Relaxed structures from a DFT study of the reaction Hf(NMe2)3* → Hf(NMe2)2* + NMe2* (further dissociation; following Hf(NMe2)4 → Hf(NMe2)3* + NMe2*; the grafted Hf is bonded to three Ge of the surface) on bare Ge(100), with buckled dimers (p(2×2))

They can include metastable forms and reference structures, such as a clean host or a free molecule. Learned potentials proposed many of the starting structures, and made any amorphous part.

A slab (C8Ge56H40HfN4), relaxed in r2SCAN+rVV10 with the first 32 atoms held:
109
Lattice="11.3135 0 0 0 11.3135 0 0 0 27.5" pbc="T T F"
H 3.683 0.842 6.007
H 9.322 0.855 6
H 4.815 1.974 6.007
H 10.459 1.992 6
H 0.855 3.665 6
H 6.498 3.683 6.007
H 1.992 4.802 6
H 7.63 4.815 6.007
H 3.665 6.511 6
H 9.34 6.498 6.007
H 4.802 7.648 6
H 10.472 7.63 6.007
H 0.842 9.34 6.007
H 6.511 9.322 6
H 1.974 10.472 6.007
H 7.648 10.459 6
Ge 2.828 0 6.938
Ge 8.485 0 6.938
Ge 0 2.828 6.938
Ge 5.657 2.828 6.938
Ge 2.828 5.657 6.938
Ge 8.485 5.657 6.938
Ge 0 8.485 6.938
Ge 5.657 8.485 6.938
Ge 1.414 1.414 8.352
Ge 7.071 1.414 8.352
Ge 4.243 4.243 8.352
Ge 9.899 4.243 8.352
Ge 1.414 7.071 8.352
Ge 7.071 7.071 8.352
Ge 4.243 9.899 8.352
Ge 9.899 9.899 8.352
Ge 11.306 0.013 9.753
Ge 8.524 2.791 9.762
Ge 2.783 2.869 9.762
Ge 0.011 5.64 9.757
Ge 5.647 5.666 9.755
Ge 2.869 8.446 9.762
Ge 8.45 8.521 9.76
Ge 5.663 11.31 9.759
Ge 4.22 1.435 11.089
Ge 7.096 4.242 11.085
Ge 9.896 7.092 11.08
Ge 1.436 9.894 11.078
Ge 7.053 9.919 11.249
Ge 9.927 1.399 11.255
Ge 1.384 4.25 11.269
Ge 4.261 7.041 11.258
Ge 0.043 8.463 12.441
Ge 2.821 0.014 12.476
Ge 5.661 2.839 12.462
Ge 8.521 5.642 12.459
Ge 8.488 0 12.699
Ge 11.301 2.816 12.744
Ge 2.805 5.668 12.713
Ge 5.64 8.507 12.706
Ge 7.084 1.547 14.042
Ge 4.164 4.076 14.047
Ge 7.177 7.061 14.009
Ge 1.417 7.231 14.033
Ge 9.948 9.756 13.966
Ge 1.555 1.391 14.057
Ge 9.759 4.255 14.052
Ge 4.049 9.839 14.063
Ge 4.95 0.658 14.807
Ge 6.297 4.939 14.819
Ge 0.643 10.653 15.141
Ge 10.845 6.169 15.181
Ge 9.04 7.882 15.395
Ge 3.279 2.342 15.641
Ge 8.002 3.31 15.585
Ge 2.399 8.843 15.693
H 9.58 1.04 16.058
H 11.045 1.96 16.369
H 2.062 5.497 16.449
C 10.411 1.158 16.77
H 1.159 4.006 16.783
H 5.786 9.851 16.847
N 11.152 11.21 16.92
N 0.051 5.833 16.957
C 1.276 5.067 17.074
Hf 9.368 9.908 17.132
H 6.203 0.99 17.35
H 7.022 8.696 17.342
H 10.049 4.25 17.547
N 7.595 10.731 17.528
C 6.586 9.676 17.581
H 1.525 0.881 17.733
H 10.011 1.493 17.734
C 10.328 5.285 17.809
H 9.423 5.896 17.751
H 7.799 1.475 17.916
C 0.859 0.044 17.971
C 7.057 0.68 17.973
H 1.456 10.449 18.037
H 1.63 5.079 18.113
H 0.242 8.327 18.071
H 6.132 9.612 18.579
H 0.379 0.233 18.937
H 10.669 5.275 18.852
N 9.782 9.126 18.918
H 6.691 0.606 19.007
C 11.05 8.425 19.04
H 10.902 7.404 19.407
H 0.412 8.945 19.733
H 8.117 9.699 20.053
C 9.047 9.143 20.164
H 8.807 8.123 20.495
H 9.637 9.615 20.962

A slab (C8Ge56H40HfN4), relaxed in r2SCAN+rVV10 with the first 32 atoms held:
109
Lattice="11.3135 0 0 0 11.3135 0 0 0 27.5" pbc="T T F"
H 3.683 0.842 6.007
H 9.322 0.855 6
H 4.815 1.974 6.007
H 10.459 1.992 6
H 0.855 3.665 6
H 6.498 3.683 6.007
H 1.992 4.802 6
H 7.63 4.815 6.007
H 3.665 6.511 6
H 9.34 6.498 6.007
H 4.802 7.648 6
H 10.472 7.63 6.007
H 0.842 9.34 6.007
H 6.511 9.322 6
H 1.974 10.472 6.007
H 7.648 10.459 6
Ge 2.828 0 6.938
Ge 8.485 0 6.938
Ge 0 2.828 6.938
Ge 5.657 2.828 6.938
Ge 2.828 5.657 6.938
Ge 8.485 5.657 6.938
Ge 0 8.485 6.938
Ge 5.657 8.485 6.938
Ge 1.414 1.414 8.352
Ge 7.071 1.414 8.352
Ge 4.243 4.243 8.352
Ge 9.899 4.243 8.352
Ge 1.414 7.071 8.352
Ge 7.071 7.071 8.352
Ge 4.243 9.899 8.352
Ge 9.899 9.899 8.352
Ge 11.282 0.036 9.749
Ge 0.024 5.616 9.739
Ge 2.883 8.441 9.742
Ge 5.648 0.002 9.754
Ge 8.507 2.816 9.752
Ge 2.804 2.863 9.789
Ge 5.652 5.651 9.784
Ge 8.452 8.518 9.766
Ge 9.865 7.012 11.049
Ge 1.448 9.919 11.013
Ge 4.246 1.426 11.147
Ge 7.096 4.207 11.146
Ge 7.006 9.911 11.237
Ge 9.93 1.484 11.25
Ge 1.395 4.264 11.281
Ge 4.25 7.048 11.265
Ge 0.119 8.367 12.266
Ge 2.754 0.034 12.475
Ge 8.482 5.661 12.514
Ge 8.452 0.061 12.619
Ge 5.668 2.821 12.579
Ge 2.842 5.634 12.737
Ge 5.622 8.511 12.721
Ge 11.274 2.895 12.786
Ge 9.995 9.726 13.635
Ge 7.05 6.958 14.011
Ge 1.444 7.275 13.987
Ge 4.001 9.884 14.027
Ge 1.504 1.441 14.077
Ge 4.325 4.18 14.124
Ge 9.78 4.379 14.166
Ge 7.137 1.479 14.335
Ge 4.854 0.709 14.84
Ge 0.504 10.683 15.049
Ge 10.834 6.381 15.212
Ge 8.941 8.043 15.249
Ge 7.749 3.683 15.465
Ge 3.245 2.437 15.62
Ge 5.877 5.436 15.611
Ge 2.337 8.915 15.677
Hf 8.714 10.602 15.904
H 6.116 9.189 15.989
H 2.077 5.605 16.262
H 10.538 1.904 16.465
N 10.641 11.112 16.771
N 0.201 6.271 16.951
H 1.116 4.34 17.054
C 1.367 5.416 17.072
C 6.234 9.353 17.064
C 10.926 1.188 17.193
H 0.693 1.343 17.282
H 8.323 1.307 17.271
N 8.186 3.385 17.303
N 7.372 10.213 17.343
H 5.302 9.805 17.429
H 6.353 8.365 17.531
H 10.887 9.136 17.526
H 6.753 1.872 17.833
C 7.833 2.104 17.845
H 7.87 5.414 17.786
C 11.037 10.17 17.845
H 1.885 5.62 18.016
H 9.734 6.722 17.955
H 10.25 5.03 18.132
C 10.605 6.07 18.057
H 0.786 10.295 18.076
H 10.46 1.392 18.161
C 7.694 4.423 18.202
H 6.617 4.339 18.407
C 7.52 10.42 18.769
H 10.455 10.362 18.751
H 8.183 2.023 18.882
H 11.11 6.322 18.999
H 8.389 11.039 18.996
H 8.233 4.355 19.157
H 6.636 10.92 19.186
H 7.641 9.462 19.292

A slab (C8Ge56H40HfN4), relaxed in r2SCAN+rVV10 with the first 32 atoms held:
109
Lattice="11.3135 0 0 0 11.3135 0 0 0 27.5" pbc="T T F"
H 3.683 0.842 6.007
H 9.322 0.855 6
H 4.815 1.974 6.007
H 10.459 1.992 6
H 0.855 3.665 6
H 6.498 3.683 6.007
H 1.992 4.802 6
H 7.63 4.815 6.007
H 3.665 6.511 6
H 9.34 6.498 6.007
H 4.802 7.648 6
H 10.472 7.63 6.007
H 0.842 9.34 6.007
H 6.511 9.322 6
H 1.974 10.472 6.007
H 7.648 10.459 6
Ge 2.828 0 6.938
Ge 8.485 0 6.938
Ge 0 2.828 6.938
Ge 5.657 2.828 6.938
Ge 2.828 5.657 6.938
Ge 8.485 5.657 6.938
Ge 0 8.485 6.938
Ge 5.657 8.485 6.938
Ge 1.414 1.414 8.352
Ge 7.071 1.414 8.352
Ge 4.243 4.243 8.352
Ge 9.899 4.243 8.352
Ge 1.414 7.071 8.352
Ge 7.071 7.071 8.352
Ge 4.243 9.899 8.352
Ge 9.899 9.899 8.352
Ge 11.282 0.037 9.749
Ge 0.024 5.616 9.739
Ge 2.883 8.441 9.742
Ge 5.649 0.002 9.755
Ge 8.507 2.816 9.752
Ge 2.804 2.863 9.788
Ge 5.652 5.651 9.785
Ge 8.453 8.517 9.767
Ge 9.865 7.011 11.05
Ge 1.447 9.919 11.011
Ge 4.246 1.425 11.147
Ge 7.097 4.207 11.147
Ge 7.006 9.91 11.238
Ge 9.93 1.484 11.251
Ge 1.395 4.264 11.281
Ge 4.25 7.049 11.264
Ge 0.119 8.367 12.266
Ge 2.753 0.034 12.473
Ge 8.483 5.66 12.517
Ge 8.454 0.06 12.62
Ge 5.668 2.82 12.579
Ge 2.842 5.634 12.735
Ge 5.623 8.509 12.721
Ge 11.274 2.895 12.787
Ge 9.996 9.725 13.635
Ge 7.049 6.957 14.012
Ge 1.446 7.277 13.985
Ge 4 9.884 14.023
Ge 1.504 1.44 14.077
Ge 4.324 4.179 14.123
Ge 9.783 4.379 14.169
Ge 7.139 1.479 14.336
Ge 4.854 0.709 14.837
Ge 0.504 10.683 15.051
Ge 10.839 6.382 15.212
Ge 8.941 8.04 15.251
Ge 7.75 3.682 15.465
Ge 3.245 2.436 15.619
Ge 5.875 5.435 15.611
Ge 2.338 8.917 15.676
Hf 8.714 10.601 15.904
H 6.112 9.211 15.991
H 2.091 5.624 16.263
H 10.538 1.903 16.462
N 10.638 11.112 16.771
H 1.136 4.345 17.04
N 0.208 6.271 16.951
C 1.379 5.422 17.068
C 6.236 9.365 17.067
C 10.918 1.188 17.195
H 0.684 1.343 17.297
H 8.305 1.304 17.284
N 8.184 3.384 17.303
N 7.377 10.219 17.35
H 5.306 9.817 17.438
H 6.353 8.372 17.524
H 10.867 9.135 17.53
H 6.73 1.884 17.813
C 7.812 2.108 17.844
H 7.884 5.417 17.781
C 11.035 10.168 17.843
H 1.891 5.622 18.017
H 9.737 6.704 17.956
H 10.26 5.012 18.117
C 10.61 6.054 18.053
H 0.789 10.277 18.059
H 10.44 1.394 18.157
C 7.699 4.428 18.199
H 6.62 4.353 18.401
C 7.534 10.412 18.776
H 10.468 10.371 18.756
H 8.141 2.03 18.888
H 11.113 6.298 18.998
H 8.399 11.036 19.003
H 8.234 4.359 19.156
H 6.648 10.899 19.204
H 7.666 9.448 19.287

A slab (C8Ge56H40HfN4), relaxed in r2SCAN+rVV10 with the first 32 atoms held:
109
Lattice="11.3135 0 0 0 11.3135 0 0 0 27.5" pbc="T T F"
H 3.683 0.842 6.007
H 9.322 0.855 6
H 4.815 1.974 6.007
H 10.459 1.992 6
H 0.855 3.665 6
H 6.498 3.683 6.007
H 1.992 4.802 6
H 7.63 4.815 6.007
H 3.665 6.511 6
H 9.34 6.498 6.007
H 4.802 7.648 6
H 10.472 7.63 6.007
H 0.842 9.34 6.007
H 6.511 9.322 6
H 1.974 10.472 6.007
H 7.648 10.459 6
Ge 2.828 0 6.938
Ge 8.485 0 6.938
Ge 0 2.828 6.938
Ge 5.657 2.828 6.938
Ge 2.828 5.657 6.938
Ge 8.485 5.657 6.938
Ge 0 8.485 6.938
Ge 5.657 8.485 6.938
Ge 1.414 1.414 8.352
Ge 7.071 1.414 8.352
Ge 4.243 4.243 8.352
Ge 9.899 4.243 8.352
Ge 1.414 7.071 8.352
Ge 7.071 7.071 8.352
Ge 4.243 9.899 8.352
Ge 9.899 9.899 8.352
Ge 11.3 0.02 9.75
Ge 8.508 2.815 9.752
Ge 2.793 2.858 9.766
Ge 0.027 5.624 9.764
Ge 5.641 5.671 9.763
Ge 2.869 8.445 9.762
Ge 8.462 8.509 9.751
Ge 5.657 11.308 9.763
Ge 4.225 1.434 11.113
Ge 7.083 4.238 11.1
Ge 9.883 7.056 11.075
Ge 1.433 9.906 11.072
Ge 9.933 1.444 11.228
Ge 7.047 9.889 11.225
Ge 1.412 4.241 11.285
Ge 4.245 7.044 11.269
Ge 0.064 8.423 12.4
Ge 2.792 0.027 12.497
Ge 5.608 2.884 12.483
Ge 8.478 5.67 12.474
Ge 8.459 0.051 12.612
Ge 5.673 8.474 12.706
Ge 11.306 2.82 12.764
Ge 2.847 5.62 12.751
Ge 9.967 9.817 13.857
Ge 7.037 1.519 14.021
Ge 9.808 4.338 14.045
Ge 7.057 6.912 14.034
Ge 1.431 7.209 14.02
Ge 4.093 9.856 14.013
Ge 1.562 1.422 14.144
Ge 4.347 4.191 14.127
Ge 4.902 0.691 14.823
Ge 0.732 10.569 15.113
Ge 7.764 3.598 15.217
Ge 10.802 6.289 15.205
Ge 8.921 7.942 15.303
Ge 3.315 2.438 15.646
Ge 2.504 8.801 15.614
Ge 5.972 5.342 15.669
H 9.111 1.082 16.139
H 10.247 2.407 16.369
H 1.945 5.436 16.481
H 6.314 9.421 16.514
Hf 9.266 10.271 16.497
C 9.358 1.981 16.846
N 8.292 2.884 16.902
H 0.89 4.093 16.964
N 11.311 6.042 16.997
C 1.134 5.155 17.159
N 11.206 10.658 17.187
H 0.673 1.293 17.377
H 6.76 1.503 17.426
H 10.418 8.673 17.492
H 0.823 8.772 17.63
C 6.42 9.728 17.557
H 9.616 1.575 17.831
C 7.205 2.458 17.759
H 6.42 3.215 17.762
H 9.868 4.681 17.818
H 9.397 6.382 17.799
N 7.756 10.245 17.808
H 5.658 10.492 17.766
C 0.678 0.345 17.911
C 10.249 5.709 17.931
C 11.237 9.354 17.863
H 1.718 0.015 17.996
H 1.521 5.218 18.184
H 6.211 8.852 18.183
H 7.567 2.325 18.785
H 0.275 0.491 18.921
H 11.117 9.472 18.944
H 10.617 5.819 18.96
C 7.938 10.652 19.187
H 8.94 11.068 19.347
H 7.212 0.108 19.477
H 7.816 9.8 19.868

A slab (C8Ge56H40HfN4), relaxed in r2SCAN+rVV10 with the first 32 atoms held:
109
Lattice="11.3135 0 0 0 11.3135 0 0 0 27.5" pbc="T T F"
H 3.683 0.842 6.007
H 9.322 0.855 6
H 4.815 1.974 6.007
H 10.459 1.992 6
H 0.855 3.665 6
H 6.498 3.683 6.007
H 1.992 4.802 6
H 7.63 4.815 6.007
H 3.665 6.511 6
H 9.34 6.498 6.007
H 4.802 7.648 6
H 10.472 7.63 6.007
H 0.842 9.34 6.007
H 6.511 9.322 6
H 1.974 10.472 6.007
H 7.648 10.459 6
Ge 2.828 0 6.938
Ge 8.485 0 6.938
Ge 0 2.828 6.938
Ge 5.657 2.828 6.938
Ge 2.828 5.657 6.938
Ge 8.485 5.657 6.938
Ge 0 8.485 6.938
Ge 5.657 8.485 6.938
Ge 1.414 1.414 8.352
Ge 7.071 1.414 8.352
Ge 4.243 4.243 8.352
Ge 9.899 4.243 8.352
Ge 1.414 7.071 8.352
Ge 7.071 7.071 8.352
Ge 4.243 9.899 8.352
Ge 9.899 9.899 8.352
Ge 2.787 2.871 9.749
Ge 11.311 0.005 9.763
Ge 8.516 2.796 9.754
Ge 0.002 5.652 9.771
Ge 5.639 5.679 9.763
Ge 2.862 8.447 9.76
Ge 8.453 8.514 9.759
Ge 5.678 11.296 9.751
Ge 4.218 1.422 11.052
Ge 7.087 4.243 11.079
Ge 9.884 7.1 11.119
Ge 1.427 9.868 11.098
Ge 9.912 1.402 11.239
Ge 7.066 9.904 11.245
Ge 1.407 4.265 11.257
Ge 4.251 7.061 11.272
Ge 5.639 2.835 12.409
Ge 2.882 11.271 12.436
Ge 8.512 5.609 12.495
Ge 0.04 8.459 12.515
Ge 0.01 2.822 12.693
Ge 2.785 5.693 12.744
Ge 5.662 8.489 12.718
Ge 8.513 11.296 12.688
Ge 6.978 1.472 13.906
Ge 1.521 1.34 13.963
Ge 4.261 4.146 14.013
Ge 7.275 7.152 14.046
Ge 4.143 9.921 14.047
Ge 9.914 4.339 14.06
Ge 1.391 7.211 14.144
Ge 9.859 9.729 14.06
Ge 6.375 5.042 14.815
Ge 0.707 10.543 14.833
Ge 3.502 2.14 15.233
Ge 8.077 3.283 15.295
Ge 5.258 0.355 15.394
Ge 10.737 6.29 15.353
Ge 2.471 8.94 15.638
Ge 8.902 8.091 15.672
H 2.169 4.436 16.434
H 0.907 3.203 16.579
H 10.223 0.991 17.042
Hf 7.102 1.473 17.014
N 2.905 2.537 16.957
C 1.869 3.55 16.997
N 11.137 5.742 17.111
H 1.601 0.888 17.349
H 9.4 4.574 17.309
H 10.247 10.545 17.288
H 5.383 3.823 17.357
H 1.54 6.93 17.359
N 8.419 0.177 17.735
C 9.864 0.184 17.687
H 3.322 0.618 17.705
C 2.528 1.368 17.724
C 9.981 5.308 17.87
C 0.613 6.684 17.879
H 1.679 3.858 18.031
H 9.304 6.137 18.148
H 0.085 7.633 18.091
H 8.129 9.445 18.164
C 5.573 3.638 18.418
N 6.354 2.426 18.607
C 7.866 10.432 18.563
H 6.769 10.49 18.58
H 10.297 0.327 18.686
H 2.346 1.654 18.767
H 6.101 4.509 18.831
H 10.313 4.827 18.8
H 0.877 6.236 18.846
H 4.589 3.557 18.894
H 8.226 10.506 19.599
C 6.567 2.151 20.013
H 7.17 1.253 20.147
H 5.612 2.005 20.535
H 7.086 2.986 20.503
